Relaxed structures from a DFT study of S at the Σ3 (112)[1-10] symmetric tilt grain boundary in bcc Mo

They can include metastable forms and reference structures, such as a clean host or a free molecule. Learned potentials proposed many of the starting structures, and made any amorphous part.

A slab (120 Mo and 1 S atoms), relaxed in r2SCAN with the first 18 atoms held:
121
Lattice="8.9117 0 0 4.4559 8.186 0 0 0 37.14" pbc="T T F"
Mo 4.454 2.361 16.59
Mo 8.91 2.361 16.59
Mo 4.454 5.09 16.59
Mo 8.91 5.09 16.59
Mo 4.454 7.818 16.59
Mo 8.91 7.818 16.59
Mo 2.226 0.507 17.919
Mo 6.682 0.507 17.919
Mo 2.226 3.236 17.919
Mo 6.682 3.236 17.919
Mo 6.682 5.965 17.919
Mo 11.138 5.965 17.919
Mo 4.454 2.205 19.281
Mo 8.91 2.205 19.281
Mo 4.454 4.934 19.281
Mo 8.91 4.934 19.281
Mo 4.454 7.663 19.281
Mo 8.91 7.663 19.281
Mo 4.452 0.482 6.51
Mo 8.908 0.482 6.51
Mo 4.452 3.211 6.51
Mo 8.908 3.211 6.51
Mo 4.452 5.939 6.51
Mo 8.908 5.939 6.51
Mo 2.224 1.407 7.585
Mo 6.68 1.407 7.585
Mo 6.68 4.136 7.585
Mo 11.136 4.136 7.585
Mo 6.68 6.864 7.585
Mo 11.136 6.864 7.585
Mo 4.454 2.393 8.878
Mo 8.91 2.393 8.878
Mo 4.454 5.121 8.878
Mo 8.91 5.121 8.878
Mo 4.454 7.85 8.878
Mo 8.91 7.85 8.878
Mo 2.226 0.547 10.157
Mo 6.682 0.547 10.157
Mo 2.226 3.276 10.157
Mo 6.682 3.276 10.157
Mo 6.682 6.004 10.157
Mo 11.138 6.004 10.157
Mo 4.454 1.451 11.485
Mo 8.91 1.451 11.485
Mo 4.454 4.179 11.485
Mo 8.91 4.179 11.485
Mo 4.454 6.908 11.485
Mo 8.91 6.908 11.485
Mo 2.226 2.342 12.752
Mo 6.682 2.342 12.752
Mo 6.682 5.07 12.751
Mo 11.138 5.07 12.751
Mo 6.682 7.799 12.752
Mo 11.138 7.799 12.751
Mo 4.454 0.536 14.034
Mo 8.91 0.536 14.034
Mo 4.454 3.265 14.034
Mo 8.91 3.265 14.034
Mo 4.454 5.994 14.034
Mo 8.91 5.993 14.034
Mo 2.226 1.451 15.31
Mo 6.682 1.451 15.31
Mo 6.682 4.18 15.311
Mo 11.138 4.18 15.311
Mo 6.682 6.909 15.31
Mo 11.138 6.908 15.311
Mo 2.225 1.327 20.532
Mo 6.681 1.325 20.534
Mo 2.225 4.053 20.533
Mo 6.681 4.054 20.534
Mo 6.681 6.784 20.536
Mo 11.137 6.784 20.533
Mo 4.453 0.398 21.831
Mo 8.907 0.398 21.831
Mo 4.452 3.126 21.831
Mo 8.908 3.126 21.831
Mo 4.451 5.853 21.831
Mo 8.909 5.854 21.831
Mo 2.223 2.224 23.105
Mo 6.679 2.227 23.102
Mo 6.679 4.954 23.102
Mo 11.135 4.956 23.104
Mo 6.679 7.679 23.095
Mo 11.135 7.682 23.102
Mo 4.448 1.302 24.395
Mo 8.908 1.303 24.395
Mo 4.45 4.03 24.398
Mo 8.906 4.03 24.398
Mo 4.452 6.761 24.398
Mo 8.905 6.76 24.399
Mo 2.221 0.416 25.674
Mo 6.677 0.405 25.658
Mo 2.221 3.147 25.661
Mo 6.677 3.136 25.661
Mo 6.677 5.866 25.663
Mo 11.133 5.862 25.661
Mo 4.447 2.23 26.995
Mo 8.904 2.229 26.996
Mo 4.441 4.962 26.993
Mo 8.91 4.961 26.993
Mo 4.441 7.682 26.987
Mo 8.91 7.682 26.987
Mo 2.22 1.31 28.218
Mo 6.675 1.353 28.262
Mo 2.219 4.054 28.279
Mo 6.675 4.082 28.259
Mo 6.675 6.807 28.256
Mo 11.131 6.805 28.265
Mo 4.423 0.377 29.548
Mo 8.923 0.377 29.549
Mo 4.425 3.089 29.538
Mo 8.922 3.089 29.538
Mo 4.449 5.826 29.564
Mo 8.9 5.825 29.565
Mo 6.675 2.186 30.615
Mo 6.674 4.874 30.621
Mo 11.13 7.633 30.632
Mo 6.674 7.668 30.642
Mo 2.219 2.147 30.747
Mo 11.13 4.96 30.724
S 2.225 3.543 32.603

A slab (119 Mo and 1 S atoms), relaxed in r2SCAN with the first 18 atoms held:
120
Lattice="8.9117 0 0 4.4559 8.186 0 0 0 37.14" pbc="T T F"
Mo 4.454 2.361 16.59
Mo 8.91 2.361 16.59
Mo 4.454 5.09 16.59
Mo 8.91 5.09 16.59
Mo 4.454 7.818 16.59
Mo 8.91 7.818 16.59
Mo 2.226 0.507 17.919
Mo 6.682 0.507 17.919
Mo 2.226 3.236 17.919
Mo 6.682 3.236 17.919
Mo 6.682 5.965 17.919
Mo 11.138 5.965 17.919
Mo 4.454 2.205 19.281
Mo 8.91 2.205 19.281
Mo 4.454 4.934 19.281
Mo 8.91 4.934 19.281
Mo 4.454 7.663 19.281
Mo 8.91 7.663 19.281
S 8.909 0.419 6.492
Mo 4.452 0.502 6.522
Mo 4.45 3.188 6.515
Mo 4.451 5.915 6.548
Mo 8.909 5.961 6.529
Mo 8.906 3.102 6.585
Mo 2.186 1.397 7.566
Mo 6.719 1.398 7.569
Mo 6.68 4.119 7.594
Mo 11.137 4.118 7.593
Mo 6.686 6.851 7.586
Mo 11.129 6.851 7.588
Mo 4.454 2.379 8.878
Mo 8.91 2.401 8.929
Mo 4.453 5.102 8.88
Mo 8.909 5.143 8.861
Mo 4.453 7.843 8.892
Mo 8.909 7.862 8.877
Mo 6.681 6.011 10.147
Mo 11.139 6.011 10.147
Mo 2.224 0.553 10.152
Mo 6.685 0.553 10.152
Mo 2.23 3.28 10.17
Mo 6.677 3.279 10.17
Mo 4.453 1.449 11.48
Mo 8.91 1.444 11.498
Mo 4.455 4.177 11.478
Mo 8.91 4.18 11.476
Mo 4.454 6.905 11.485
Mo 8.91 6.909 11.486
Mo 6.682 7.796 12.75
Mo 11.136 7.796 12.75
Mo 2.224 2.34 12.753
Mo 6.684 2.34 12.753
Mo 6.681 5.072 12.756
Mo 11.138 5.072 12.756
Mo 4.454 0.536 14.033
Mo 8.909 0.531 14.031
Mo 4.453 3.265 14.038
Mo 8.91 3.265 14.036
Mo 4.454 5.991 14.041
Mo 8.91 5.992 14.032
Mo 2.226 1.45 15.309
Mo 6.682 1.451 15.309
Mo 6.684 4.178 15.312
Mo 11.136 4.178 15.312
Mo 6.682 6.909 15.314
Mo 11.138 6.909 15.314
Mo 2.227 1.326 20.534
Mo 6.683 1.325 20.534
Mo 2.227 4.055 20.534
Mo 6.683 4.055 20.533
Mo 6.683 6.784 20.534
Mo 11.138 6.783 20.534
Mo 4.455 0.399 21.832
Mo 8.911 0.398 21.832
Mo 4.456 3.127 21.832
Mo 8.911 3.127 21.832
Mo 4.456 5.855 21.832
Mo 8.911 5.856 21.832
Mo 2.228 2.228 23.103
Mo 6.684 2.228 23.103
Mo 6.684 4.956 23.103
Mo 11.14 4.956 23.103
Mo 6.684 7.685 23.103
Mo 11.14 7.685 23.103
Mo 4.457 1.304 24.397
Mo 8.912 1.304 24.397
Mo 4.457 4.033 24.397
Mo 8.912 4.033 24.397
Mo 4.456 6.762 24.397
Mo 8.912 6.762 24.397
Mo 2.229 0.41 25.66
Mo 6.684 0.41 25.66
Mo 2.229 3.138 25.66
Mo 6.684 3.138 25.66
Mo 6.684 5.867 25.66
Mo 11.14 5.867 25.66
Mo 4.456 2.237 26.988
Mo 8.912 2.237 26.988
Mo 4.456 4.965 26.988
Mo 8.912 4.965 26.988
Mo 4.456 7.694 26.988
Mo 8.912 7.694 26.988
Mo 2.229 1.354 28.266
Mo 6.685 1.354 28.266
Mo 2.229 4.082 28.266
Mo 6.685 4.082 28.266
Mo 6.685 6.811 28.266
Mo 11.14 6.811 28.266
Mo 4.456 0.37 29.557
Mo 8.912 0.369 29.557
Mo 4.456 3.098 29.558
Mo 8.912 3.098 29.557
Mo 4.456 5.827 29.558
Mo 8.912 5.827 29.558
Mo 2.229 2.175 30.635
Mo 6.685 2.175 30.635
Mo 6.685 4.903 30.635
Mo 11.141 4.903 30.635
Mo 6.685 7.632 30.635
Mo 11.141 7.632 30.635

A slab (119 Mo and 1 S atoms), relaxed in r2SCAN with the first 18 atoms held:
120
Lattice="8.9117 0 0 4.4559 8.186 0 0 0 37.14" pbc="T T F"
Mo 4.454 2.361 16.59
Mo 8.91 2.361 16.59
Mo 4.454 5.09 16.59
Mo 8.91 5.09 16.59
Mo 4.454 7.818 16.59
Mo 8.91 7.818 16.59
Mo 2.226 0.507 17.919
Mo 6.682 0.507 17.919
Mo 2.226 3.236 17.919
Mo 6.682 3.236 17.919
Mo 6.682 5.965 17.919
Mo 11.138 5.965 17.919
Mo 4.454 2.205 19.281
Mo 8.91 2.205 19.281
Mo 4.454 4.934 19.281
Mo 8.91 4.934 19.281
Mo 4.454 7.663 19.281
Mo 8.91 7.663 19.281
Mo 4.454 0.469 6.543
Mo 4.451 3.229 6.522
Mo 8.909 3.265 6.544
Mo 4.454 5.859 6.538
Mo 8.908 5.962 6.554
Mo 2.261 1.41 7.643
Mo 6.645 1.41 7.644
Mo 6.706 4.129 7.599
Mo 11.112 4.13 7.599
Mo 6.648 6.854 7.623
Mo 11.169 6.854 7.623
Mo 8.91 2.359 8.85
Mo 4.452 7.869 8.814
Mo 4.454 2.381 8.882
Mo 4.455 5.097 8.878
Mo 8.91 5.135 8.902
Mo 8.91 7.831 8.898
Mo 2.224 0.548 10.156
Mo 6.685 0.549 10.156
Mo 2.217 3.279 10.175
Mo 6.692 3.279 10.176
Mo 6.677 6.004 10.163
Mo 11.145 6.004 10.163
Mo 4.454 1.445 11.486
Mo 8.911 1.446 11.478
Mo 4.455 4.172 11.483
Mo 8.91 4.172 11.481
Mo 4.454 6.915 11.455
Mo 8.911 6.906 11.499
Mo 6.679 7.798 12.749
Mo 11.141 7.798 12.749
Mo 2.222 2.341 12.758
Mo 6.686 2.341 12.757
Mo 6.675 5.077 12.76
Mo 11.146 5.076 12.76
Mo 4.454 0.536 14.036
Mo 8.909 0.527 14.03
Mo 4.454 3.261 14.037
Mo 8.911 3.263 14.032
Mo 4.455 5.99 14.039
Mo 8.911 5.991 14.033
Mo 2.225 1.451 15.312
Mo 6.685 1.451 15.312
Mo 6.683 4.18 15.313
Mo 11.137 4.179 15.313
Mo 6.683 6.91 15.317
Mo 11.138 6.909 15.317
Mo 2.226 1.327 20.534
Mo 6.683 1.326 20.533
Mo 2.226 4.055 20.534
Mo 6.683 4.055 20.534
Mo 6.682 6.784 20.535
Mo 11.138 6.784 20.535
Mo 4.455 0.399 21.83
Mo 8.91 0.4 21.833
Mo 4.455 3.127 21.832
Mo 8.91 3.129 21.83
Mo 4.454 5.856 21.832
Mo 8.911 5.858 21.834
Mo 2.226 2.229 23.103
Mo 6.683 2.228 23.104
Mo 6.684 4.957 23.103
Mo 11.138 4.957 23.102
Mo 6.683 7.685 23.104
Mo 11.139 7.686 23.104
Mo 4.455 1.306 24.397
Mo 8.912 1.31 24.393
Mo 4.455 4.033 24.394
Mo 8.911 4.032 24.399
Mo 4.456 6.765 24.396
Mo 8.911 6.763 24.397
Mo 2.228 0.411 25.663
Mo 6.683 0.41 25.663
Mo 2.228 3.14 25.664
Mo 6.683 3.14 25.664
Mo 6.688 5.865 25.662
Mo 11.135 5.865 25.661
Mo 4.455 2.236 26.988
Mo 8.911 2.234 27.001
Mo 4.456 4.97 26.982
Mo 8.912 4.962 26.996
Mo 4.455 7.684 26.967
Mo 8.911 7.695 26.993
Mo 2.226 1.356 28.26
Mo 6.685 1.356 28.26
Mo 2.239 4.081 28.27
Mo 6.672 4.081 28.27
Mo 6.69 6.817 28.268
Mo 11.134 6.817 28.268
Mo 8.911 0.327 29.535
Mo 4.456 0.394 29.579
Mo 4.455 3.113 29.559
Mo 8.911 3.142 29.578
Mo 4.455 5.839 29.555
Mo 8.911 5.851 29.564
Mo 2.213 2.188 30.646
Mo 6.699 2.188 30.646
Mo 6.66 4.93 30.642
Mo 11.164 4.931 30.641
Mo 6.713 7.6 30.656
Mo 11.11 7.597 30.657
S 8.911 1.682 31.684
